Relaxed crystal structures

Ca3Al2O6 (P1), relaxed in r2SCAN:
{"group": "P1", "cell": {"a": 10.141, "b": 10.082, "c": 6.211, "alpha": 90.11, "beta": 90.97, "gamma": 90.16}, "sites": [["Ca", "1a", 0.253, 0.014, 0.415], ["Ca", "1a", 0.3383, 0.5111, -0.0934], ["Ca", "1a", 0.8251, 0.2643, 0.8065], ["Ca", "1a", 0.7525, 0.7696, 0.5543], ["Ca", "1a", 0.9201, 0.033, 0.4745], ["Ca", "1a", 0.9402, 0.5111, 0.4907], ["Ca", "1a", 0.1612, 0.2669, 0.7094], ["Ca", "1a", 0.1459, 0.7651, 0.7125], ["Ca", "1a", 0.652, -0.0018, 1.0063], ["Ca", "1a", 0.6746, 0.5474, 1.0149], ["Ca", "1a", 0.438, 0.258, 0.2062], ["Ca", "1a", 0.4206, 0.7751, 0.2091], ["Al", "1a", 0.0713, 0.2853, 0.2519], ["Al", "1a", 0.0648, 0.7913, 0.2488], ["Al", "1a", 1.0112, 0.0391, 0.9385], ["Al", "1a", 1.0167, 0.5344, 0.9612], ["Al", "1a", 0.5189, 0.2884, 0.7525], ["Al", "1a", 0.4882, 0.7909, 0.7492], ["Al", "1a", 0.5661, 0.0354, 0.4674], ["Al", "1a", 0.5653, 0.5412, 0.4543], ["O", "1a", 0.064, 0.4558, 0.2001], ["O", "1a", 0.0476, 0.9643, 0.188], ["O", "1a", 1.023, 0.2123, 1.0018], ["O", "1a", 1.0289, 0.7058, 1.0123], ["O", "1a", 0.2251, 0.231, 0.3519], ["O", "1a", 0.2251, 0.7927, 0.3635], ["O", "1a", 0.8627, 0.4865, 0.851], ["O", "1a", 0.8493, 1.0303, 0.8303], ["O", "1a", 0.9641, 0.2623, 0.4789], ["O", "1a", 0.9645, 0.7533, 0.4703], ["O", "1a", 0.1132, 0.0095, 0.7141], ["O", "1a", 0.1291, 0.504, 0.7517], ["O", "1a", 0.5385, 0.463, 0.7039], ["O", "1a", 0.4998, 0.9614, 0.6965], ["O", "1a", 0.563, 0.2081, 0.5146], ["O", "1a", 0.5284, 0.7107, 0.5091], ["O", "1a", 0.6264, 0.2388, 0.9621], ["O", "1a", 0.6211, 0.7645, 0.9312], ["O", "1a", 0.4761, 0.5005, 0.2156], ["O", "1a", 0.4557, 1.0099, 0.2467], ["O", "1a", 0.3599, 0.2878, 0.8581], ["O", "1a", 0.3462, 0.7333, 0.8686], ["O", "1a", 0.7311, 0.5599, 0.3814], ["O", "1a", 0.7154, 0.9681, 0.3796]]}
